Relaxed surfaces of La2ZnSb4 (P-4m2)

Miller indices refer to the conventional cell with roughly a = 4.4 Å, c = 10.4 Å. A slab's termination, or an adsorbate's site, needn't be the most stable one. Unless it was free, the lattice is the bulk crystal's, which may come from another functional.

A (111) slab (16 La, 32 Sb and 8 Zn atoms), relaxed in r2SCAN:
56
Lattice="6.2567 0 0 0 21.5987 0 0 0 27.6169" pbc="T T F"
Sb 1.587 19.491 8.639
La 4.733 18.352 8.673
La 1.697 8.201 9.018
Sb 4.812 9.014 9.027
Sb 0.104 15.441 9.274
Sb 3.023 15.439 9.266
Sb 3.246 5.099 9.425
Sb 4.649 1.011 9.476
Sb 6.179 5.131 9.466
Sb 1.514 11.537 9.777
La 1.514 2.132 9.933
La 4.625 12.446 10.007
Zn 6.252 20.698 10.448
Zn 3.122 20.665 10.541
Zn 6.243 9.848 11.112
La 1.582 17.602 11.397
La 4.679 7.067 11.728
Sb 4.695 18.693 11.742
Sb 6.152 14.74 12.137
Sb 3.216 14.751 12.14
Sb 0.065 4.121 12.219
Sb 3.019 4.127 12.199
Sb 1.553 7.953 12.178
Sb 1.539 0.124 12.525
La 4.655 1.209 12.844
Sb 4.691 10.925 12.95
La 1.577 11.915 13.08
Zn 0.033 19.756 13.632
Zn 3.161 9.018 13.985
La 4.705 16.858 14.537
Sb 1.563 17.849 14.667
La 1.526 5.966 14.773
Sb 4.667 7.05 15.092
Sb 6.147 3.047 15.418
Sb 3.193 3.053 15.398
Sb 4.682 20.821 15.439
Sb 0.088 14.022 15.477
Sb 3.024 14.033 15.48
La 1.551 0.107 15.889
Sb 1.567 10.08 15.875
La 4.71 11.171 16.219
Zn 3.114 18.925 16.505
Zn 6.25 8.109 17.076
Zn 3.124 8.076 17.169
La 1.497 16.327 17.61
La 4.642 5.043 17.684
Sb 4.642 17.237 17.84
Sb 1.52 6.163 18.141
Sb 3.051 2.044 18.151
Sb 0.118 2.076 18.192
Sb 3.232 13.332 18.343
Sb 6.151 13.334 18.351
Sb 1.684 19.759 18.59
La 4.825 20.572 18.599
La 1.605 10.421 18.944
Sb 4.715 9.283 18.978

A (111) slab (8 La, 16 Sb and 4 Zn atoms), relaxed in r2SCAN with the first 12 atoms held:
28
Lattice="6.2567 0 0 3.1284 10.7994 0 0 0 26.8637" pbc="T T F"
Sb 4.693 7.093 11.122
Sb 3.128 3.134 11.558
Sb 6.257 3.134 11.558
Sb 7.821 9.975 11.994
La 1.564 0.193 12.302
Zn 6.257 8.081 13.055
La 4.693 5.17 13.808
Sb 7.821 6.187 14.116
Sb 3.128 2.228 14.552
Sb 6.257 2.228 14.552
Sb 4.693 9.069 14.989
La 7.821 10.086 15.296
La 4.837 7.195 8.037
Sb 7.957 7.993 8.046
Sb 6.179 3.999 8.659
Sb 3.241 4.059 8.691
Sb 4.639 10.791 8.918
La 4.623 1.005 9.272
Zn 3.095 8.994 10.078
La 7.828 6.09 10.777
Zn 3.099 7.159 16.15
Zn 6.296 7.133 16.228
La 1.536 4.232 16.795
Sb 4.667 5.316 17.258
Sb 3.225 1.377 17.467
Sb 6.18 1.358 17.462
Sb 7.851 8.228 18.117
La 4.73 9.319 18.092

A (110) slab (16 La, 32 Sb and 8 Zn atoms), relaxed in r2SCAN:
56
Lattice="6.2567 0 0 0 20.6726 0 0 0 28.1534" pbc="T T F"
Sb 3.076 5.445 8.016
Sb 0.134 5.511 7.995
Sb 4.657 1.534 9.143
Sb 1.591 18.99 9.206
La 1.53 2.804 9.27
La 4.762 8.104 9.448
Sb 1.617 9.043 9.466
Sb 4.58 11.701 9.451
La 4.733 17.97 9.491
La 1.439 12.466 9.649
Zn 0.018 0.007 10.607
Zn 3.12 20.667 10.705
Sb 6.22 5.332 10.881
Sb 3.196 5.351 10.887
Sb 3.187 15.259 10.882
Sb 6.175 15.271 10.858
Zn 3.145 10.304 11.217
Sb 1.55 1.556 12.322
La 4.666 2.703 12.327
La 1.591 17.94 12.359
Sb 4.703 19.073 12.386
La 1.55 7.796 12.573
La 4.702 12.793 12.609
Sb 4.692 8.784 12.712
Sb 1.568 11.815 12.767
Sb 3.171 15.463 13.936
Zn 0.029 20.645 13.897
Sb 6.252 15.467 13.951
Sb 0.005 5.131 14.202
Sb 3.086 5.127 14.218
Zn 6.228 10.308 14.257
Sb 4.688 1.479 15.387
Sb 1.564 19.121 15.441
La 1.555 2.457 15.544
La 4.707 18.132 15.58
La 4.666 7.604 15.795
Sb 1.553 8.736 15.767
Sb 4.706 11.892 15.832
La 1.591 13.039 15.826
Zn 3.111 20.641 16.936
Sb 0.082 4.935 17.296
Sb 3.069 4.922 17.271
Sb 0.037 15.669 17.272
Sb 3.06 15.688 17.267
Zn 3.136 10.33 17.449
Zn 6.239 10.344 17.546
La 4.817 2.13 18.505
Sb 1.677 1.365 18.702
La 1.524 7.634 18.662
La 1.495 18.44 18.705
Sb 4.64 19.379 18.688
Sb 4.666 8.654 18.948
La 4.727 13.141 18.883
Sb 1.6 11.87 19.011
Sb 3.181 15.781 20.137
Sb 6.123 15.847 20.159

A (112) slab (8 La, 16 Sb and 4 Zn atoms), relaxed in r2SCAN:
28
Lattice="6.2567 0 0 0 12.0825 0 0 0 24.7858" pbc="T T F"
Sb 4.524 0.566 7.718
La 1.464 1.359 8.332
Zn 3.598 10.365 8.373
Sb 3.221 4.383 8.513
Sb 6.12 4.43 8.593
Sb 4.83 8.066 8.612
La 1.702 7.369 8.719
Sb 1.548 10.759 10.19
Zn 6.11 8.796 10.889
Sb 0.029 2.863 11.006
Sb 2.994 2.865 10.96
La 4.661 11.924 10.973
La 4.637 5.866 11.25
Sb 1.491 6.751 11.781
Sb 4.62 9.314 13.004
La 1.509 10.199 13.536
Sb 3.157 1.119 13.779
Sb 6.123 1.118 13.826
La 1.533 4.141 13.813
Zn 2.982 7.269 13.896
Sb 4.677 5.306 14.596
La 4.831 8.696 16.066
Sb 1.702 7.999 16.174
Sb 2.992 11.635 16.193
Sb 0.093 11.682 16.273
Zn 0.47 5.7 16.413
La 4.592 2.623 16.453
Sb 1.396 3.417 17.068

A (101) slab (16 La, 32 Sb and 8 Zn atoms), relaxed in r2SCAN with the first 24 atoms held:
56
Lattice="8.8483 0 0 0 11.2433 0 0 0 31.0603" pbc="T T F"
Sb 2.212 2.14 12.48
Sb 6.636 2.14 12.48
Zn 0 7.762 12.48
Zn 4.424 7.762 12.48
La 0 4.53 13.503
La 4.424 4.53 13.503
La 2.212 10.123 13.49
La 6.636 10.123 13.49
Sb 0 1.269 14.513
Sb 4.424 1.269 14.513
Sb 0 8.275 15.106
Sb 4.424 8.275 15.106
Sb 2.212 4.637 15.955
Sb 6.636 4.637 15.955
Sb 2.212 0.399 16.547
Sb 6.636 0.399 16.547
Zn 0 6.021 16.547
Zn 4.424 6.021 16.547
La 0 2.789 17.57
La 4.424 2.789 17.57
La 2.212 8.382 17.558
La 6.636 8.382 17.558
Sb 0 10.772 18.581
Sb 4.424 10.772 18.581
Sb 2.212 8.477 7.614
Sb 6.636 8.485 7.613
Sb 2.212 3.665 8.426
Sb 6.636 3.675 8.414
Zn 0.001 9.286 8.645
Zn 4.423 9.286 8.645
La 4.425 6.252 9.356
La 8.847 6.252 9.356
La 2.212 0.499 9.538
La 6.636 0.5 9.533
Sb 4.426 3.047 10.293
Sb 8.846 3.047 10.293
Sb 0 10.133 11.149
Sb 4.424 10.133 11.149
Sb 2.212 6.364 11.79
Sb 6.636 6.364 11.79
Sb 4.439 6.547 19.202
Sb 8.833 6.547 19.202
Sb 6.636 2.657 19.814
Sb 2.212 3.012 20.218
Zn 4.602 4.272 20.601
Zn 8.671 4.272 20.601
Sb 2.212 9.833 20.742
Sb 6.636 9.874 20.783
La 2.212 6.54 21.52
La 4.455 1.111 21.6
La 8.818 1.111 21.6
La 6.636 6.696 21.603
Sb 0.081 9.131 22.613
Sb 4.344 9.131 22.613
Sb 5.159 4.139 23.185
Sb 8.114 4.139 23.185
